Relaxed surfaces of Sr2YFe3O8 (P4/mmm)

Miller indices refer to the conventional cell with roughly a = 3.9 Å, c = 11.9 Å. A slab's termination, or an adsorbate's site, needn't be the most stable one. Unless it was free, the lattice is the bulk crystal's, which may come from another functional.

A (101) slab with NH3 added as an adsorbate (12 Fe, 3 H, 1 N, 32 O, 8 Sr and 4 Y atoms), relaxed in r2SCAN+U with the first 17 atoms held:
60
Lattice="7.7249 0 0 0 12.3434 0 0 0 22.737" pbc="T T F"
O 1.924 4.838 6.512
O 3.857 11.729 6.879
O 7.715 11.731 6.88
Fe 1.925 12.265 7.174
Fe 5.786 12.261 7.203
Sr 0.154 6.108 7.334
Sr 3.694 6.108 7.335
O 1.925 1.639 7.726
O 1.924 8.554 7.821
O 5.786 8.56 7.793
O 5.786 1.597 7.899
Fe 1.924 3.582 7.916
O 3.929 3.826 8.2
O 7.643 3.824 8.199
Y 0.007 9.904 8.304
Y 3.842 9.903 8.305
Fe 5.786 3.525 8.385
O 5.786 11.114 8.721
O 5.787 5.765 8.802
O 1.925 11.224 8.779
O 1.924 5.831 9.096
Fe 5.788 7.526 9.424
Sr 0.009 1.473 9.569
Sr 3.838 1.475 9.571
Fe 1.925 7.592 9.567
O 3.861 8.004 9.704
O 7.714 8.004 9.702
O 1.922 3.152 10
O 5.787 3.155 10.24
O 0.007 10.648 10.522
O 3.84 10.648 10.525
Sr 3.866 4.837 10.664
Sr 7.704 4.837 10.658
Fe 5.786 11.048 10.678
Fe 1.924 11.12 10.796
O 5.786 0.471 11.136
O 1.924 0.538 11.415
O 5.79 7.428 11.41
O 1.926 7.511 11.552
Fe 1.922 2.772 11.85
Y 3.868 8.734 11.923
Y 7.709 8.739 11.919
O 0.066 2.473 12.047
O 3.779 2.477 12.047
Fe 5.786 2.727 12.324
O 1.917 4.694 12.354
O 1.921 10.099 12.444
O 5.788 10.102 12.411
O 5.787 4.662 12.519
Sr 4.023 0.182 12.874
Sr 7.549 0.18 12.874
Fe 5.787 6.403 13.033
Fe 1.908 6.358 13.109
O 3.941 6.968 13.374
O 7.648 6.959 13.366
O 5.786 1.46 13.733
N 1.978 5.931 15.212
H 1.88 4.932 15.347
H 2.887 6.22 15.553
H 1.241 6.401 15.722

A (101) slab with NH3 added as an adsorbate (12 Fe, 3 H, 1 N, 32 O, 8 Sr and 4 Y atoms), relaxed in r2SCAN+U with the first 17 atoms held:
60
Lattice="7.7249 0 0 0 12.3434 0 0 0 22.737" pbc="T T F"
O 1.924 4.838 6.512
O 3.857 11.729 6.879
O 7.715 11.731 6.88
Fe 1.925 12.265 7.174
Fe 5.786 12.261 7.203
Sr 0.154 6.108 7.334
Sr 3.694 6.108 7.335
O 1.925 1.639 7.726
O 1.924 8.554 7.821
O 5.786 8.56 7.793
O 5.786 1.597 7.899
Fe 1.924 3.582 7.916
O 3.929 3.826 8.2
O 7.643 3.824 8.199
Y 0.007 9.904 8.304
Y 3.842 9.903 8.305
Fe 5.786 3.525 8.385
O 5.786 11.118 8.724
O 5.787 5.769 8.826
O 1.924 11.22 8.779
O 1.923 5.834 9.089
Fe 5.787 7.53 9.448
Fe 1.924 7.6 9.541
Sr 0.015 1.473 9.571
Sr 3.834 1.474 9.572
O 3.879 8.003 9.707
O 7.694 8.004 9.707
O 1.924 3.153 9.996
O 5.787 3.149 10.237
O 0.006 10.645 10.526
O 3.842 10.644 10.526
Sr 3.876 4.84 10.659
Sr 7.697 4.84 10.659
Fe 5.787 11.055 10.683
Fe 1.924 11.118 10.802
O 5.787 0.479 11.141
O 1.925 0.538 11.409
O 5.787 7.433 11.507
O 1.924 7.566 11.48
Fe 1.924 2.789 11.85
Y 3.874 8.741 11.929
Y 7.7 8.742 11.929
O 0.069 2.475 12.043
O 3.78 2.476 12.044
Fe 5.787 2.713 12.305
O 1.924 4.711 12.33
O 5.786 10.126 12.426
O 5.787 4.657 12.505
O 1.924 10.115 12.458
Sr 4.019 0.184 12.881
Sr 7.556 0.184 12.88
Fe 1.924 6.413 13.004
Fe 5.788 6.359 13.138
O 0.07 6.954 13.37
O 3.777 6.954 13.371
O 5.787 1.47 13.739
N 5.79 5.957 15.248
H 5.847 4.948 15.344
H 4.93 6.284 15.671
H 6.596 6.379 15.691

A (101) slab (12 Fe, 32 O, 8 Sr and 4 Y atoms), relaxed in r2SCAN+U with the first 17 atoms held:
56
Lattice="7.7249 0 0 0 12.3434 0 0 0 22.737" pbc="T T F"
O 1.924 4.838 6.512
O 3.857 11.729 6.879
O 7.715 11.731 6.88
Fe 1.925 12.265 7.174
Fe 5.786 12.261 7.203
Sr 0.154 6.108 7.334
Sr 3.694 6.108 7.335
O 1.925 1.639 7.726
O 1.924 8.554 7.821
O 5.786 8.56 7.793
O 5.786 1.597 7.899
Fe 1.924 3.582 7.916
O 3.929 3.826 8.2
O 7.643 3.824 8.199
Y 0.007 9.904 8.304
Y 3.842 9.903 8.305
Fe 5.786 3.525 8.385
O 5.786 11.115 8.723
O 5.787 5.768 8.812
O 1.924 11.222 8.78
O 1.923 5.833 9.09
Fe 5.787 7.529 9.433
Fe 1.924 7.596 9.548
Sr 0.01 1.471 9.577
Sr 3.838 1.471 9.578
O 3.869 8.003 9.706
O 7.704 8.004 9.706
O 1.924 3.153 10
O 5.787 3.155 10.239
O 0.007 10.644 10.525
O 3.841 10.644 10.525
Sr 3.871 4.834 10.66
Sr 7.701 4.834 10.659
Fe 5.787 11.053 10.683
Fe 1.924 11.119 10.799
O 5.787 0.472 11.143
O 1.925 0.536 11.418
O 5.787 7.423 11.45
O 1.924 7.531 11.509
Fe 1.924 2.78 11.854
Y 3.868 8.743 11.926
Y 7.705 8.744 11.926
O 0.068 2.478 12.038
O 3.78 2.478 12.038
Fe 5.787 2.722 12.321
O 1.924 4.708 12.339
O 1.924 10.087 12.439
O 5.786 10.093 12.41
O 5.786 4.665 12.514
Sr 4.017 0.194 12.898
Sr 7.557 0.194 12.898
Fe 1.924 6.389 13.03
Fe 5.787 6.384 13.059
O 3.853 6.919 13.351
O 7.72 6.919 13.351
O 5.787 1.466 13.722

A (101) slab with CO added as an adsorbate (1 C, 12 Fe, 33 O, 8 Sr and 4 Y atoms), relaxed in r2SCAN with the first 29 atoms held:
58
Lattice="7.7069 0 0 0 12.2675 0 0 0 22.7168" pbc="T T F"
O 1.927 4.777 6.513
O 3.855 11.652 6.885
O 7.706 11.652 6.885
Fe 1.927 12.171 7.171
Fe 5.78 12.163 7.198
Sr 0.153 6.057 7.335
Sr 3.7 6.057 7.335
O 1.927 1.621 7.697
O 1.927 8.481 7.814
O 5.78 8.489 7.784
O 5.78 1.574 7.88
Fe 1.927 3.538 7.91
O 3.933 3.781 8.204
O 7.628 3.781 8.204
Y 0.014 9.829 8.306
Y 3.839 9.829 8.306
Fe 5.78 3.47 8.379
O 5.78 11.045 8.73
O 5.78 5.721 8.809
O 1.927 11.153 8.787
O 1.927 5.777 9.083
Fe 5.78 7.471 9.424
Fe 1.927 7.532 9.54
Sr 0.021 1.425 9.56
Sr 3.832 1.425 9.56
O 3.865 7.922 9.693
O 7.695 7.922 9.693
O 1.927 3.107 9.989
O 5.78 3.108 10.228
O 0.013 10.567 10.52
O 3.841 10.565 10.525
Sr 7.675 4.787 10.641
Sr 3.866 4.796 10.665
Fe 5.776 10.954 10.675
Fe 1.93 11.016 10.792
O 5.774 0.442 11.131
O 1.927 0.5 11.407
O 5.79 7.336 11.4
O 1.935 7.411 11.526
Fe 1.92 2.736 11.835
Y 3.872 8.646 11.915
Y 7.694 8.666 11.897
O 0.076 2.427 12.01
O 3.765 2.442 12.019
Fe 5.78 2.683 12.305
O 1.894 4.635 12.35
O 1.922 9.998 12.43
O 5.789 10.011 12.399
O 5.779 4.595 12.506
Sr 4.006 0.161 12.88
Sr 7.547 0.153 12.877
Fe 5.793 6.324 13.029
Fe 1.818 6.289 13.07
O 7.649 6.845 13.332
O 3.991 6.9 13.37
O 5.778 1.441 13.703
C 2.438 6.323 15.112
O 2.902 6.334 16.142

A (101) slab with CO added as an adsorbate (1 C, 12 Fe, 33 O, 8 Sr and 4 Y atoms, net moment 2 μB), relaxed in r2SCAN with the first 29 atoms held:
58
Lattice="7.7069 0 0 0 12.2675 0 0 0 22.7168" pbc="T T F"
O 1.927 4.777 6.513
O 3.855 11.652 6.885
O 7.706 11.652 6.885
Fe 1.927 12.171 7.171
Fe 5.78 12.163 7.198
Sr 0.153 6.057 7.335
Sr 3.7 6.057 7.335
O 1.927 1.621 7.697
O 1.927 8.481 7.814
O 5.78 8.489 7.784
O 5.78 1.574 7.88
Fe 1.927 3.538 7.91
O 3.933 3.781 8.204
O 7.628 3.781 8.204
Y 0.014 9.829 8.306
Y 3.839 9.829 8.306
Fe 5.78 3.47 8.379
O 5.78 11.045 8.73
O 5.78 5.721 8.809
O 1.927 11.153 8.787
O 1.927 5.777 9.083
Fe 5.78 7.471 9.424
Fe 1.927 7.532 9.54
Sr 0.021 1.425 9.56
Sr 3.832 1.425 9.56
O 3.865 7.922 9.693
O 7.695 7.922 9.693
O 1.927 3.107 9.989
O 5.78 3.108 10.228
O 0.005 10.568 10.521
O 3.848 10.569 10.521
Sr 0.03 4.794 10.634
Sr 3.823 4.793 10.634
Fe 5.78 10.968 10.671
Fe 1.926 11.004 10.771
O 5.78 0.463 11.115
O 1.926 0.49 11.317
O 5.78 7.388 11.435
O 1.926 7.52 11.493
O 0.119 2.484 11.919
O 3.733 2.483 11.919
Fe 1.927 2.659 11.897
Y 3.873 8.683 11.916
Y 7.686 8.683 11.916
Fe 5.781 2.734 12.24
O 1.926 4.763 12.267
O 5.779 10.068 12.421
O 5.779 4.619 12.503
O 1.928 10.065 12.454
Sr 3.993 0.159 12.845
Sr 7.567 0.161 12.847
Fe 5.779 6.345 13.034
Fe 1.926 6.384 13.018
O 3.867 6.876 13.336
O 7.692 6.875 13.336
O 5.779 1.501 13.622
C 1.93 2.585 13.785
O 1.934 2.816 14.904

A (101) slab with CO added as an adsorbate (1 C, 12 Fe, 33 O, 8 Sr and 4 Y atoms), relaxed in HSE06+D4 with the first 29 atoms held:
58
Lattice="7.7069 0 0 0 12.2675 0 0 0 22.7168" pbc="T T F"
O 1.927 4.777 6.513
O 3.855 11.652 6.885
O 7.706 11.652 6.885
Fe 1.927 12.171 7.171
Fe 5.78 12.163 7.198
Sr 0.153 6.057 7.335
Sr 3.7 6.057 7.335
O 1.927 1.621 7.697
O 1.927 8.481 7.814
O 5.78 8.489 7.784
O 5.78 1.574 7.88
Fe 1.927 3.538 7.91
O 3.933 3.781 8.204
O 7.628 3.781 8.204
Y 0.014 9.829 8.306
Y 3.839 9.829 8.306
Fe 5.78 3.47 8.379
O 5.78 11.045 8.73
O 5.78 5.721 8.809
O 1.927 11.153 8.787
O 1.927 5.777 9.083
Fe 5.78 7.471 9.424
Fe 1.927 7.532 9.54
Sr 0.021 1.425 9.56
Sr 3.832 1.425 9.56
O 3.865 7.922 9.693
O 7.695 7.922 9.693
O 1.927 3.107 9.989
O 5.78 3.108 10.228
O 0.016 10.558 10.501
O 3.838 10.556 10.505
Sr 3.863 4.78 10.635
Sr 7.683 4.774 10.623
Fe 5.777 10.968 10.678
Fe 1.929 11.033 10.795
O 5.775 0.449 11.129
O 1.927 0.51 11.407
O 5.786 7.39 11.404
O 1.933 7.466 11.512
Fe 1.922 2.74 11.82
Y 3.87 8.667 11.9
Y 7.695 8.682 11.887
O 0.079 2.446 12.018
O 3.767 2.455 12.023
Fe 5.78 2.705 12.298
O 1.911 4.665 12.319
O 1.922 10.014 12.416
O 5.787 10.022 12.383
O 5.78 4.628 12.476
Sr 4.017 0.198 12.877
Sr 7.536 0.191 12.876
Fe 1.855 6.314 13.027
Fe 5.786 6.346 13.001
O 3.947 6.91 13.341
O 7.666 6.876 13.312
O 5.778 1.463 13.696
C 2.399 6.166 15.204
O 2.864 6.148 16.224

A (101) slab with CO added as an adsorbate (1 C, 12 Fe, 33 O, 8 Sr and 4 Y atoms), relaxed in r2SCAN+U with the first 17 atoms held:
58
Lattice="7.7249 0 0 0 12.3434 0 0 0 22.737" pbc="T T F"
O 1.924 4.838 6.512
O 3.857 11.729 6.879
O 7.715 11.731 6.88
Fe 1.925 12.265 7.174
Fe 5.786 12.261 7.203
Sr 0.154 6.108 7.334
Sr 3.694 6.108 7.335
O 1.925 1.639 7.726
O 1.924 8.554 7.821
O 5.786 8.56 7.793
O 5.786 1.597 7.899
Fe 1.924 3.582 7.916
O 3.929 3.826 8.2
O 7.643 3.824 8.199
Y 0.007 9.904 8.304
Y 3.842 9.903 8.305
Fe 5.786 3.525 8.385
O 5.782 11.117 8.721
O 5.789 5.781 8.844
O 1.928 11.22 8.775
O 1.922 5.848 9.087
Fe 5.779 7.539 9.472
Sr 0.015 1.465 9.58
Sr 3.842 1.484 9.585
Fe 1.922 7.605 9.562
O 3.873 8.025 9.717
O 7.685 8.024 9.75
O 1.933 3.166 9.996
O 5.793 3.146 10.226
O 0.005 10.682 10.512
O 3.84 10.654 10.53
Sr 7.72 4.801 10.609
Sr 3.908 4.843 10.675
Fe 5.786 11.087 10.677
Fe 1.926 11.15 10.787
O 5.784 0.498 11.143
O 1.95 0.557 11.412
O 1.944 7.539 11.51
O 5.717 7.421 11.56
Fe 1.94 2.802 11.856
Y 3.865 8.812 11.918
Y 7.701 8.818 11.93
O 0.091 2.47 12.022
O 3.796 2.507 12.041
Fe 5.814 2.728 12.319
O 1.93 4.733 12.344
O 1.898 10.116 12.418
O 5.793 10.132 12.4
O 5.869 4.651 12.476
Sr 4.027 0.238 12.933
Sr 7.577 0.211 12.918
Fe 1.78 6.407 13.043
Fe 6.07 6.326 13.142
O 0.072 7.047 13.433
O 5.812 1.474 13.72
O 3.439 7.256 13.693
C 4.455 6.669 14.423
O 4.275 6.245 15.53

A (101) slab with CO added as an adsorbate (1 C, 12 Fe, 33 O, 8 Sr and 4 Y atoms), relaxed in r2SCAN+U with the first 17 atoms held:
58
Lattice="7.7249 0 0 0 12.3434 0 0 0 22.737" pbc="T T F"
O 1.924 4.838 6.512
O 3.857 11.729 6.879
O 7.715 11.731 6.88
Fe 1.925 12.265 7.174
Fe 5.786 12.261 7.203
Sr 0.154 6.108 7.334
Sr 3.694 6.108 7.335
O 1.925 1.639 7.726
O 1.924 8.554 7.821
O 5.786 8.56 7.793
O 5.786 1.597 7.899
Fe 1.924 3.582 7.916
O 3.929 3.826 8.2
O 7.643 3.824 8.199
Y 0.007 9.904 8.304
Y 3.842 9.903 8.305
Fe 5.786 3.525 8.385
O 5.786 11.119 8.726
O 5.786 5.767 8.812
O 1.924 11.222 8.779
O 1.924 5.831 9.09
Fe 5.787 7.527 9.432
Fe 1.924 7.595 9.548
Sr 0.01 1.468 9.577
Sr 3.839 1.468 9.579
O 3.869 8.004 9.706
O 7.704 8 9.704
O 1.923 3.15 10.001
O 5.786 3.15 10.237
O 0.007 10.639 10.522
O 3.842 10.649 10.525
Sr 3.868 4.836 10.658
Sr 7.703 4.836 10.661
Fe 5.789 11.057 10.688
Fe 1.921 11.119 10.797
O 5.799 0.476 11.156
O 1.916 0.537 11.419
O 5.787 7.42 11.449
O 1.924 7.526 11.507
Fe 1.923 2.774 11.853
Y 3.869 8.743 11.923
Y 7.704 8.742 11.924
O 0.064 2.48 12.043
O 3.783 2.48 12.036
Fe 5.784 2.72 12.3
O 1.925 4.703 12.341
O 1.924 10.083 12.434
O 5.787 10.087 12.407
O 5.783 4.663 12.503
Sr 3.993 0.175 12.912
Sr 7.56 0.207 12.919
Fe 1.924 6.385 13.032
Fe 5.785 6.38 13.057
O 3.853 6.916 13.347
O 7.719 6.913 13.348
O 5.776 1.484 13.739
C 3.671 1.95 15.095
O 3.889 2.84 15.755

A (101) slab with H added as an adsorbate (12 Fe, 1 H, 32 O, 8 Sr and 4 Y atoms, net moment 0.4 μB), relaxed in RPBE with the first 29 atoms held:
57
Lattice="7.8119 0 0 0 12.5804 0 0 0 22.8259" pbc="T T F"
O 1.953 6.077 6.464
O 3.91 0.623 6.9
O 7.808 0.623 6.9
Fe 5.859 1.132 7.243
Fe 1.953 1.151 7.207
Sr 0.155 7.39 7.31
Sr 3.751 7.39 7.31
O 1.953 2.915 7.689
Fe 1.953 4.816 7.849
O 1.953 10.065 7.842
O 5.859 10.066 7.806
O 5.859 2.846 7.929
O 4.008 5.122 8.198
O 7.71 5.122 8.198
Fe 5.859 4.729 8.377
Y 0.016 11.379 8.361
Y 3.89 11.379 8.361
O 5.859 0.042 8.812
O 5.859 7.218 8.774
O 1.953 0.17 8.861
O 1.953 7.261 9.047
Fe 5.859 8.987 9.416
Fe 1.953 9.042 9.535
Sr 0.033 2.738 9.657
Sr 3.873 2.738 9.657
O 3.917 9.43 9.723
O 7.801 9.43 9.723
O 1.953 4.46 10.046
O 5.859 4.482 10.279
O 0.015 12.119 10.611
O 3.892 12.118 10.607
Sr 0.035 6.275 10.686
Sr 3.883 6.265 10.66
Fe 5.865 12.502 10.783
Fe 1.95 12.573 10.888
O 5.862 1.709 11.373
O 5.846 8.814 11.438
O 1.953 1.789 11.516
O 1.953 8.938 11.532
Fe 1.955 4.118 11.98
Y 3.924 10.138 11.952
Y 7.797 10.11 11.972
Fe 5.858 4.176 12.178
O 3.905 3.745 12.277
O 0.004 3.751 12.278
O 1.96 6.019 12.41
O 5.852 6.043 12.523
O 5.855 11.477 12.454
O 1.961 11.57 12.55
Sr 4.041 1.324 13.025
Sr 7.678 1.331 13.027
Fe 2.055 7.749 13.103
Fe 5.875 7.799 13.098
O 3.942 8.312 13.414
O 7.74 8.318 13.391
O 5.858 1.759 14.575
H 5.857 2.277 15.391

A (101) slab with H added as an adsorbate (12 Fe, 1 H, 32 O, 8 Sr and 4 Y atoms, net moment 0.4 μB), relaxed in RPBE with the first 29 atoms held:
57
Lattice="7.8119 0 0 0 12.5804 0 0 0 22.8259" pbc="T T F"
O 1.953 6.077 6.464
O 3.91 0.623 6.9
O 7.808 0.623 6.9
Fe 5.859 1.132 7.243
Fe 1.953 1.151 7.207
Sr 0.155 7.39 7.31
Sr 3.751 7.39 7.31
O 1.953 2.915 7.689
Fe 1.953 4.816 7.849
O 1.953 10.065 7.842
O 5.859 10.066 7.806
O 5.859 2.846 7.929
O 4.008 5.122 8.198
O 7.71 5.122 8.198
Fe 5.859 4.729 8.377
Y 0.016 11.379 8.361
Y 3.89 11.379 8.361
O 5.859 0.042 8.812
O 5.859 7.218 8.774
O 1.953 0.17 8.861
O 1.953 7.261 9.047
Fe 5.859 8.987 9.416
Fe 1.953 9.042 9.535
Sr 0.033 2.738 9.657
Sr 3.873 2.738 9.657
O 3.917 9.43 9.723
O 7.801 9.43 9.723
O 1.953 4.46 10.046
O 5.859 4.482 10.279
O 0.017 12.117 10.605
O 3.889 12.112 10.601
Sr 3.917 6.14 10.707
Sr 7.793 6.166 10.671
Fe 5.86 12.498 10.774
Fe 1.952 12.559 10.904
O 5.855 1.699 11.258
O 1.958 1.801 11.527
O 5.857 8.823 11.471
O 1.952 8.983 11.533
Fe 1.958 3.873 11.89
Y 3.929 10.155 11.947
Y 7.792 10.148 11.959
O 3.823 3.815 12.134
O 0.086 3.784 12.161
Fe 5.859 4.104 12.512
O 5.856 11.544 12.499
O 1.957 11.579 12.553
O 1.759 6.046 12.708
O 5.879 6.03 12.65
Sr 4.09 1.471 13.016
Sr 7.622 1.462 13.019
Fe 5.876 7.818 13.129
Fe 1.993 7.991 13.24
H 1.12 5.701 13.358
O 3.935 8.366 13.449
O 7.767 8.4 13.464
O 5.854 2.803 13.882

A (101) slab (12 Fe, 32 O, 8 Sr and 4 Y atoms), relaxed in RPBE with the first 29 atoms held:
56
Lattice="7.8119 0 0 0 12.5804 0 0 0 22.8259" pbc="T T F"
O 1.953 6.077 6.464
O 3.91 0.623 6.9
O 7.808 0.623 6.9
Fe 5.859 1.132 7.243
Fe 1.953 1.151 7.207
Sr 0.155 7.39 7.31
Sr 3.751 7.39 7.31
O 1.953 2.915 7.689
Fe 1.953 4.816 7.849
O 1.953 10.065 7.842
O 5.859 10.066 7.806
O 5.859 2.846 7.929
O 4.008 5.122 8.198
O 7.71 5.122 8.198
Fe 5.859 4.729 8.377
Y 0.016 11.379 8.361
Y 3.89 11.379 8.361
O 5.859 0.042 8.812
O 5.859 7.218 8.774
O 1.953 0.17 8.861
O 1.953 7.261 9.047
Fe 5.859 8.987 9.416
Fe 1.953 9.042 9.535
Sr 0.033 2.738 9.657
Sr 3.873 2.738 9.657
O 3.917 9.43 9.723
O 7.801 9.43 9.723
O 1.953 4.46 10.046
O 5.859 4.482 10.279
O 0.011 12.092 10.602
O 3.895 12.092 10.602
Sr 3.94 6.202 10.67
Sr 7.778 6.203 10.67
Fe 5.859 12.481 10.789
Fe 1.953 12.536 10.909
O 5.859 1.682 11.276
O 1.953 1.723 11.55
O 5.859 8.779 11.468
O 1.953 8.906 11.515
Fe 1.953 4.214 11.95
Y 3.922 10.144 11.965
Y 7.796 10.144 11.965
O 0.102 3.819 12.13
O 3.804 3.818 12.13
O 1.954 6.097 12.397
Fe 5.859 4.123 12.476
O 1.953 11.463 12.525
O 5.859 11.469 12.49
O 5.859 6.027 12.633
Sr 4.062 1.545 13.013
Sr 7.657 1.545 13.013
Fe 1.954 7.811 13.082
Fe 5.86 7.79 13.118
O 0.004 8.319 13.425
O 3.902 8.32 13.426
O 5.86 2.859 13.861

A (101) slab with OH added as an adsorbate (12 Fe, 1 H, 33 O, 8 Sr and 4 Y atoms, net moment 3 μB), relaxed in r2SCAN+U with the first 17 atoms held:
58
Lattice="7.7249 0 0 0 12.3434 0 0 0 22.737" pbc="T T F"
O 1.924 4.838 6.512
O 3.857 11.729 6.879
O 7.715 11.731 6.88
Fe 1.925 12.265 7.174
Fe 5.786 12.261 7.203
Sr 0.154 6.108 7.334
Sr 3.694 6.108 7.335
O 1.925 1.639 7.726
O 1.924 8.554 7.821
O 5.786 8.56 7.793
O 5.786 1.597 7.899
Fe 1.924 3.582 7.916
O 3.929 3.826 8.2
O 7.643 3.824 8.199
Y 0.007 9.904 8.304
Y 3.842 9.903 8.305
Fe 5.786 3.525 8.385
O 5.787 11.119 8.722
O 5.787 5.765 8.808
O 1.922 11.231 8.78
O 1.923 5.825 9.094
Fe 5.787 7.526 9.426
Sr 3.86 1.463 9.556
Sr 7.713 1.462 9.554
Fe 1.923 7.584 9.567
O 3.861 8.002 9.699
O 7.711 8.003 9.693
O 1.923 3.149 10.023
O 5.786 3.13 10.23
O 0.01 10.646 10.519
O 3.837 10.647 10.514
Sr 3.855 4.844 10.693
Sr 7.713 4.841 10.681
Fe 5.786 11.044 10.684
Fe 1.924 11.122 10.792
O 5.788 0.47 11.131
O 1.924 0.551 11.414
O 5.796 7.453 11.423
O 1.914 7.536 11.556
Fe 1.924 2.612 11.817
Y 3.852 8.713 11.916
Y 7.715 8.714 11.913
O 0.077 2.468 12.055
O 3.772 2.469 12.053
Fe 5.786 2.682 12.305
O 1.915 4.868 12.284
O 1.928 10.125 12.437
O 5.781 10.126 12.419
O 5.794 4.613 12.472
Sr 4.029 0.141 12.906
Sr 7.544 0.144 12.906
Fe 5.776 6.33 12.999
Fe 1.925 6.357 13.119
O 3.863 6.822 13.166
O 7.701 6.838 13.233
O 5.787 1.423 13.706
O 1.926 6.076 14.869
H 0.995 5.99 15.119

A (101) slab with OH added as an adsorbate (12 Fe, 1 H, 33 O, 8 Sr and 4 Y atoms, net moment 3 μB), relaxed in r2SCAN+U with the first 17 atoms held:
58
Lattice="7.7249 0 0 0 12.3434 0 0 0 22.737" pbc="T T F"
O 1.924 4.838 6.512
O 3.857 11.729 6.879
O 7.715 11.731 6.88
Fe 1.925 12.265 7.174
Fe 5.786 12.261 7.203
Sr 0.154 6.108 7.334
Sr 3.694 6.108 7.335
O 1.925 1.639 7.726
O 1.924 8.554 7.821
O 5.786 8.56 7.793
O 5.786 1.597 7.899
Fe 1.924 3.582 7.916
O 3.929 3.826 8.2
O 7.643 3.824 8.199
Y 0.007 9.904 8.304
Y 3.842 9.903 8.305
Fe 5.786 3.525 8.385
O 5.787 11.133 8.735
O 5.785 5.742 8.78
O 1.923 11.244 8.791
O 1.923 5.823 9.094
Fe 5.787 7.507 9.414
Sr 0.032 1.449 9.53
Sr 3.819 1.444 9.53
Fe 1.921 7.585 9.587
O 3.853 8.004 9.694
O 7.715 8.001 9.693
O 1.926 3.117 9.989
O 5.789 3.09 10.226
O 0.001 10.658 10.536
O 3.848 10.661 10.528
Sr 3.839 4.85 10.676
Sr 0.023 4.855 10.691
Fe 5.789 11.061 10.702
Fe 1.923 11.096 10.815
O 5.791 0.519 11.165
O 5.783 7.381 11.363
O 1.927 0.527 11.476
O 1.914 7.481 11.577
Fe 1.93 2.765 11.847
Y 7.7 8.642 11.947
Y 3.865 8.663 11.927
O 0.018 2.438 11.962
O 3.839 2.432 11.959
Fe 5.789 2.606 12.086
O 1.938 4.616 12.331
O 5.786 4.442 12.386
O 1.933 10.091 12.44
O 5.777 10.124 12.416
Sr 3.997 0.16 12.86
Sr 7.584 0.166 12.859
Fe 5.781 6.223 12.965
Fe 2.012 6.259 13.238
O 3.983 6.791 13.197
O 7.533 6.831 13.254
O 5.79 1.659 13.547
O 1.883 6.313 15.077
H 0.953 6.349 15.322

A (101) slab with OH added as an adsorbate (12 Fe, 1 H, 33 O, 8 Sr and 4 Y atoms, net moment 1 μB), relaxed in r2SCAN+U with the first 17 atoms held:
58
Lattice="7.7249 0 0 0 12.3434 0 0 0 22.737" pbc="T T F"
O 1.924 4.838 6.512
O 3.857 11.729 6.879
O 7.715 11.731 6.88
Fe 1.925 12.265 7.174
Fe 5.786 12.261 7.203
Sr 0.154 6.108 7.334
Sr 3.694 6.108 7.335
O 1.925 1.639 7.726
O 1.924 8.554 7.821
O 5.786 8.56 7.793
O 5.786 1.597 7.899
Fe 1.924 3.582 7.916
O 3.929 3.826 8.2
O 7.643 3.824 8.199
Y 0.007 9.904 8.304
Y 3.842 9.903 8.305
Fe 5.786 3.525 8.385
O 5.788 11.121 8.723
O 5.786 5.745 8.796
O 1.922 11.25 8.791
O 1.922 5.809 9.093
Fe 5.788 7.514 9.423
Sr 0.016 1.447 9.535
Sr 3.835 1.445 9.537
Fe 1.92 7.573 9.584
O 3.851 7.988 9.687
O 7.717 7.995 9.687
O 1.927 3.099 10.011
O 5.789 3.109 10.233
O 3.838 10.648 10.525
O 0.011 10.654 10.536
Sr 0.01 4.874 10.697
Sr 3.847 4.872 10.689
Fe 5.788 11.016 10.681
Fe 1.925 11.104 10.805
O 5.787 0.446 11.137
O 5.786 7.437 11.382
O 1.929 0.532 11.486
O 1.912 7.481 11.569
Fe 1.928 2.752 11.855
Y 3.845 8.667 11.933
O 3.879 2.405 11.982
O 7.703 2.403 11.98
Y 7.719 8.658 11.95
Fe 5.789 2.649 12.165
O 1.934 4.599 12.338
O 5.793 4.576 12.412
O 1.934 10.107 12.448
O 5.778 10.136 12.431
Sr 4.016 0.087 12.846
Sr 7.563 0.087 12.84
Fe 5.783 6.315 12.999
O 3.954 6.829 13.215
Fe 1.986 6.257 13.261
O 7.573 6.872 13.27
O 5.793 1.589 13.606
O 1.9 6.177 15.102
H 0.984 6.172 15.392

A (101) slab with OH added as an adsorbate (12 Fe, 1 H, 33 O, 8 Sr and 4 Y atoms, net moment 1 μB), relaxed in r2SCAN+U with the first 17 atoms held:
58
Lattice="7.7249 0 0 0 12.3434 0 0 0 22.737" pbc="T T F"
O 1.924 4.838 6.512
O 3.857 11.729 6.879
O 7.715 11.731 6.88
Fe 1.925 12.265 7.174
Fe 5.786 12.261 7.203
Sr 0.154 6.108 7.334
Sr 3.694 6.108 7.335
O 1.925 1.639 7.726
O 1.924 8.554 7.821
O 5.786 8.56 7.793
O 5.786 1.597 7.899
Fe 1.924 3.582 7.916
O 3.929 3.826 8.2
O 7.643 3.824 8.199
Y 0.007 9.904 8.304
Y 3.842 9.903 8.305
Fe 5.786 3.525 8.385
O 5.788 11.115 8.724
O 5.782 5.778 8.819
O 1.919 11.224 8.779
O 1.927 5.836 9.095
Fe 5.786 7.542 9.418
Sr 0.014 1.478 9.579
Sr 3.839 1.461 9.578
Fe 1.92 7.594 9.581
O 3.85 8.015 9.715
O 7.715 8 9.714
O 1.927 3.147 10.001
O 5.792 3.147 10.229
O 0.003 10.627 10.531
O 3.842 10.657 10.519
Sr 3.842 4.807 10.631
Sr 0.026 4.829 10.676
Fe 5.792 11.065 10.693
Fe 1.917 11.137 10.785
O 5.801 0.491 11.138
O 1.921 0.542 11.418
O 5.775 7.575 11.416
O 1.907 7.514 11.584
Fe 1.933 2.769 11.868
Y 3.833 8.795 11.922
O 0.067 2.468 12.036
O 3.796 2.45 12.025
Y 0.01 8.753 11.95
Fe 5.792 2.676 12.292
O 1.955 4.667 12.362
O 5.781 4.686 12.39
O 1.926 10.122 12.426
O 5.77 10.167 12.44
Sr 4.022 0.169 12.913
Sr 7.566 0.178 12.918
Fe 5.745 6.392 12.868
Fe 2.1 6.323 13.15
O 4.013 6.817 13.186
O 7.404 6.812 13.243
O 5.791 1.456 13.716
O 1.754 7.159 14.776
H 0.863 6.982 15.093
